Relaxed structures from a DFT study of CHCHC adsorbed on Ru(10-11)

They can include metastable forms and reference structures, such as a clean host or a free molecule. Learned potentials proposed many of the starting structures, and made any amorphous part.

A slab (C3H2Ru56), relaxed in rev-vdW-DF2 with the first 28 atoms held:
61
Lattice="9.7555 0 0 -4.8777 9.4871 0 0 0 22.5" pbc="T T F"
Ru 3.493 0 6
Ru 8.371 1.355 6
Ru 3.493 2.711 6
Ru -1.385 4.066 6
Ru 3.493 5.421 6
Ru -1.385 6.777 6
Ru 3.493 8.132 6
Ru 0.866 0 6.343
Ru 5.743 1.355 6.343
Ru 0.866 2.711 6.343
Ru 5.744 4.066 6.343
Ru 0.866 5.421 6.343
Ru 5.744 6.777 6.343
Ru 0.866 8.132 6.343
Ru 7.241 0 8.058
Ru 2.363 1.355 8.058
Ru 7.241 2.711 8.058
Ru 2.363 4.066 8.058
Ru -2.515 5.421 8.058
Ru 2.363 6.777 8.058
Ru -2.515 8.132 8.058
Ru 4.614 0 8.401
Ru -0.264 1.355 8.401
Ru 4.614 2.711 8.401
Ru -0.264 4.066 8.401
Ru 4.614 5.421 8.401
Ru -0.264 6.777 8.401
Ru 4.614 8.132 8.401
Ru 1.242 2.708 10.117
Ru 6.093 4.077 10.14
Ru 6.095 6.773 10.145
Ru 1.207 0.003 10.151
Ru 6.094 1.366 10.156
Ru 1.245 5.419 10.164
Ru 1.224 8.147 10.153
Ru 8.341 0.001 10.498
Ru 3.47 1.35 10.492
Ru 8.344 2.718 10.479
Ru 3.485 4.045 10.456
Ru -1.403 5.435 10.457
Ru 3.458 6.786 10.487
Ru -1.406 8.13 10.485
Ru 4.99 0.036 12.142
Ru 0.124 1.354 12.133
Ru 5.015 2.743 12.149
Ru 4.973 5.411 12.139
Ru 5.011 8.126 12.145
Ru 0.11 4.036 12.161
Ru 0.128 6.827 12.199
Ru 2.329 0.006 12.422
Ru 7.211 1.372 12.424
Ru 2.319 2.72 12.418
Ru -2.55 6.793 12.448
Ru 2.372 8.201 12.446
Ru 7.244 4.072 12.51
Ru 2.345 5.42 12.525
C -1.033 5.342 13.302
C 1.175 6.205 14.028
C -0.235 6.05 14.273
H 1.707 6.819 14.777
H -0.705 6.594 15.105

A slab (C3H2Ru56), relaxed in rev-vdW-DF2 with the first 28 atoms held:
61
Lattice="9.7555 0 0 -4.8777 9.4871 0 0 0 22.5" pbc="T T F"
Ru 3.493 0 6
Ru 8.371 1.355 6
Ru 3.493 2.711 6
Ru -1.385 4.066 6
Ru 3.493 5.421 6
Ru -1.385 6.777 6
Ru 3.493 8.132 6
Ru 0.866 0 6.343
Ru 5.743 1.355 6.343
Ru 0.866 2.711 6.343
Ru 5.744 4.066 6.343
Ru 0.866 5.421 6.343
Ru 5.744 6.777 6.343
Ru 0.866 8.132 6.343
Ru 7.241 0 8.058
Ru 2.363 1.355 8.058
Ru 7.241 2.711 8.058
Ru 2.363 4.066 8.058
Ru -2.515 5.421 8.058
Ru 2.363 6.777 8.058
Ru -2.515 8.132 8.058
Ru 4.614 0 8.401
Ru -0.264 1.355 8.401
Ru 4.614 2.711 8.401
Ru -0.264 4.066 8.401
Ru 4.614 5.421 8.401
Ru -0.264 6.777 8.401
Ru 4.614 8.132 8.401
Ru 1.225 0.008 10.136
Ru 1.222 5.427 10.135
Ru 6.112 1.346 10.16
Ru 1.237 2.716 10.159
Ru 6.111 4.086 10.162
Ru 6.091 6.782 10.154
Ru 1.215 8.138 10.156
Ru 8.353 2.713 10.45
Ru 3.494 1.362 10.479
Ru 3.495 4.071 10.478
Ru -1.392 5.431 10.485
Ru 3.467 6.793 10.484
Ru -1.413 8.127 10.485
Ru 3.487 9.484 10.485
Ru 4.961 5.461 12.147
Ru 0.126 6.782 12.142
Ru 5.006 8.142 12.146
Ru 0.087 9.456 12.144
Ru 0.155 1.384 12.193
Ru 5.049 2.716 12.164
Ru 0.158 4.048 12.193
Ru 2.331 0.01 12.423
Ru 2.398 2.719 12.427
Ru 2.326 5.428 12.423
Ru -2.548 6.8 12.421
Ru 2.334 8.117 12.427
Ru 7.242 1.278 12.494
Ru 7.245 4.155 12.492
C -1.152 2.714 13.22
C 6.226 2.719 13.913
C 7.625 2.718 14.287
H 5.531 2.721 14.765
H 7.903 2.721 15.351

A slab (C3H2Ru56), relaxed in rev-vdW-DF2 with the first 28 atoms held:
61
Lattice="9.7555 0 0 -4.8777 9.4871 0 0 0 22.5" pbc="T T F"
Ru 3.493 0 6
Ru 8.371 1.355 6
Ru 3.493 2.711 6
Ru -1.385 4.066 6
Ru 3.493 5.421 6
Ru -1.385 6.777 6
Ru 3.493 8.132 6
Ru 0.866 0 6.343
Ru 5.743 1.355 6.343
Ru 0.866 2.711 6.343
Ru 5.744 4.066 6.343
Ru 0.866 5.421 6.343
Ru 5.744 6.777 6.343
Ru 0.866 8.132 6.343
Ru 7.241 0 8.058
Ru 2.363 1.355 8.058
Ru 7.241 2.711 8.058
Ru 2.363 4.066 8.058
Ru -2.515 5.421 8.058
Ru 2.363 6.777 8.058
Ru -2.515 8.132 8.058
Ru 4.614 0 8.401
Ru -0.264 1.355 8.401
Ru 4.614 2.711 8.401
Ru -0.264 4.066 8.401
Ru 4.614 5.421 8.401
Ru -0.264 6.777 8.401
Ru 4.614 8.132 8.401
Ru 6.098 1.355 10.13
Ru 1.233 2.717 10.137
Ru 6.105 6.774 10.138
Ru 1.217 8.14 10.141
Ru 1.249 0.015 10.157
Ru 6.084 4.068 10.152
Ru 1.204 5.431 10.156
Ru 3.482 1.381 10.453
Ru 8.35 2.708 10.486
Ru 3.461 4.074 10.499
Ru -1.409 5.421 10.504
Ru 3.466 6.776 10.48
Ru -1.41 8.136 10.49
Ru 3.483 9.479 10.454
Ru 4.99 0.014 12.134
Ru 4.991 2.702 12.147
Ru 4.999 5.408 12.145
Ru 0.124 1.36 12.184
Ru 0.133 4.08 12.153
Ru 0.128 6.803 12.153
Ru 5.043 8.11 12.153
Ru 2.349 2.74 12.437
Ru 7.209 4.048 12.42
Ru 2.333 5.44 12.424
Ru -2.525 6.719 12.435
Ru 7.207 1.387 12.467
Ru 2.373 8.126 12.482
Ru -2.491 9.48 12.52
C 8.592 0.052 13.29
C -3.84 8.807 13.94
C -0.046 0.291 14.17
H -3.405 8.257 14.791
H -0.085 0.957 15.044

A slab (C3H2Ru56), relaxed in rev-vdW-DF2 with the first 28 atoms held:
61
Lattice="9.7555 0 0 -4.8777 9.4871 0 0 0 22.5" pbc="T T F"
Ru 3.493 0 6
Ru 8.371 1.355 6
Ru 3.493 2.711 6
Ru -1.385 4.066 6
Ru 3.493 5.421 6
Ru -1.385 6.777 6
Ru 3.493 8.132 6
Ru 0.866 0 6.343
Ru 5.743 1.355 6.343
Ru 0.866 2.711 6.343
Ru 5.744 4.066 6.343
Ru 0.866 5.421 6.343
Ru 5.744 6.777 6.343
Ru 0.866 8.132 6.343
Ru 7.241 0 8.058
Ru 2.363 1.355 8.058
Ru 7.241 2.711 8.058
Ru 2.363 4.066 8.058
Ru -2.515 5.421 8.058
Ru 2.363 6.777 8.058
Ru -2.515 8.132 8.058
Ru 4.614 0 8.401
Ru -0.264 1.355 8.401
Ru 4.614 2.711 8.401
Ru -0.264 4.066 8.401
Ru 4.614 5.421 8.401
Ru -0.264 6.777 8.401
Ru 4.614 8.132 8.401
Ru 6.128 1.352 10.116
Ru 6.108 6.788 10.148
Ru 1.217 8.13 10.145
Ru 1.215 0.011 10.155
Ru 1.223 2.727 10.154
Ru 6.116 4.072 10.156
Ru 1.229 5.416 10.16
Ru 3.466 1.365 10.483
Ru 8.35 2.711 10.475
Ru 3.466 4.069 10.493
Ru -1.412 5.424 10.489
Ru 3.464 6.786 10.467
Ru -1.403 8.138 10.492
Ru 3.483 9.486 10.492
Ru 5.017 0.003 12.127
Ru 0.157 1.384 12.14
Ru 5.03 2.638 12.141
Ru 0.098 4.063 12.126
Ru 0.147 6.765 12.149
Ru 5.014 8.15 12.14
Ru 5.001 5.489 12.158
Ru 2.348 0.015 12.431
Ru 7.251 1.302 12.423
Ru -2.504 6.839 12.433
Ru 2.339 8.135 12.421
Ru 2.393 2.688 12.542
Ru 7.234 4.072 12.526
Ru 2.355 5.471 12.518
C 5.432 4.021 13.521
C 2.983 4.074 13.974
C 4.334 4.558 14.247
H 2.277 4.127 14.823
H 4.496 5.216 15.112

A slab (C3H2Ru56), relaxed in rev-vdW-DF2 with the first 28 atoms held:
61
Lattice="9.7555 0 0 -4.8777 9.4871 0 0 0 22.5" pbc="T T F"
Ru 3.493 0 6
Ru 8.371 1.355 6
Ru 3.493 2.711 6
Ru -1.385 4.066 6
Ru 3.493 5.421 6
Ru -1.385 6.777 6
Ru 3.493 8.132 6
Ru 0.866 0 6.343
Ru 5.743 1.355 6.343
Ru 0.866 2.711 6.343
Ru 5.744 4.066 6.343
Ru 0.866 5.421 6.343
Ru 5.744 6.777 6.343
Ru 0.866 8.132 6.343
Ru 7.241 0 8.058
Ru 2.363 1.355 8.058
Ru 7.241 2.711 8.058
Ru 2.363 4.066 8.058
Ru -2.515 5.421 8.058
Ru 2.363 6.777 8.058
Ru -2.515 8.132 8.058
Ru 4.614 0 8.401
Ru -0.264 1.355 8.401
Ru 4.614 2.711 8.401
Ru -0.264 4.066 8.401
Ru 4.614 5.421 8.401
Ru -0.264 6.777 8.401
Ru 4.614 8.132 8.401
Ru 1.226 0.006 10.135
Ru 1.221 5.431 10.136
Ru 6.113 6.788 10.142
Ru 1.213 8.136 10.136
Ru 6.087 1.361 10.163
Ru 1.212 2.721 10.153
Ru 6.098 4.078 10.154
Ru 3.463 1.369 10.49
Ru 8.343 2.707 10.481
Ru 3.466 4.06 10.473
Ru -1.413 5.423 10.473
Ru 3.474 6.773 10.461
Ru -1.408 8.141 10.486
Ru 3.469 9.478 10.492
Ru 0.135 1.369 12.136
Ru 5.027 2.692 12.146
Ru 0.098 4.079 12.133
Ru 0.125 6.776 12.133
Ru 0.128 9.482 12.147
Ru 5.006 8.148 12.194
Ru 5.012 5.414 12.25
Ru 7.224 1.354 12.426
Ru 2.326 2.708 12.442
Ru 7.256 4.055 12.443
Ru -2.495 6.78 12.438
Ru -2.553 9.483 12.427
Ru 2.338 5.418 12.478
Ru 2.347 8.172 12.482
C 3.742 6.845 13.295
C 3.767 4.501 13.749
C 4.121 5.819 14.244
H 3.896 3.643 14.427
H 4.604 6.009 15.213
